Relaxed point defects in FeO7B4 (Fdd2)

Each is one defect in a periodic cell, named by the atoms that it adds and removes. Nearby atoms may have rearranged, and its site needn't be the most stable one. Unless it was free, the lattice is the bulk crystal's, which may come from another functional.

One interstitial H atom (B24Fe6HO42, net moment 23 μB), relaxed in r2SCAN+U with the lattice free:
73
Lattice="-0.0021 0.0167 7.3368 6.517 0.0343 11.0032 -13.0144 11.6833 -32.9849" pbc="T T T"
O -10.236 10.18 -26.414
B -8.968 9.568 -23.654
O -10.188 10.333 -23.674
O -8.065 10.158 -22.708
B -10.988 10.454 -22.495
B -6.752 9.63 -19.974
O -8.05 10.209 -20.019
O -6.999 8.262 -19.331
O -5.88 10.381 -19.124
B -8.828 10.375 -18.831
O -8.621 11.7 -18.209
B -7.859 8.04 -18.066
O -8.349 9.426 -17.68
O -6.999 7.38 -17.17
B -4.622 9.574 -16.331
O -5.867 10.305 -16.341
O -5.04 8.163 -15.889
B -6.654 10.399 -15.152
O -6.934 7.347 -14.628
B -5.702 8.039 -14.503
O -6.126 9.444 -14.031
O -4.836 7.353 -13.591
Fe -5.404 5.722 -12.328
O -2.965 8.18 -12.247
H -6.104 7.935 -11.707
O -4.868 7.326 -10.894
B -3.594 8.059 -10.883
O -4.027 9.452 -10.408
O -3.85 4.341 -9.97
O -2.67 7.43 -9.983
B -5.603 7.179 -9.63
O -5.371 5.864 -9.035
Fe -3.251 5.931 -8.58
O -3.901 4.435 -7.224
O -2.585 7.315 -7.192
O -1.709 4.295 -6.288
B -3.092 4.522 -6.044
B -3.41 7.187 -6.01
O -3.289 5.851 -5.38
O -3.623 3.534 -4.924
Fe -1.128 5.857 -4.808
O -1.706 4.275 -3.594
B -2.985 3.656 -3.537
B -1.432 6.813 -2.901
O 0.479 4.26 -2.612
B -0.935 4.44 -2.414
O -1.129 5.827 -1.885
O -0.651 1.399 -1.704
B -1.902 2.138 -1.688
O -1.432 3.544 -1.263
B 0.153 1.325 -0.514
B -0.815 3.719 0.137
O 0.427 4.496 0.123
O -0.324 2.312 0.576
B 1.257 4.577 1.309
O 1.532 1.421 1.968
B 0.294 2.184 1.972
O 0.769 3.587 2.396
O -0.616 1.589 2.902
B 2.338 1.348 3.155
O 2.211 0.035 3.837
B 1.389 3.714 3.787
O 1.841 2.312 4.24
Fe 0.032 0.084 4.257
O 3.704 1.426 5.624
B 2.46 2.178 5.633
O 1.555 1.531 6.545
B 4.509 1.343 6.808
Fe 2.202 0.06 7.894
O 3.942 2.26 7.937
O 3.741 1.564 10.251
O 6.511 0.034 11.149
Fe 4.368 0.046 11.589
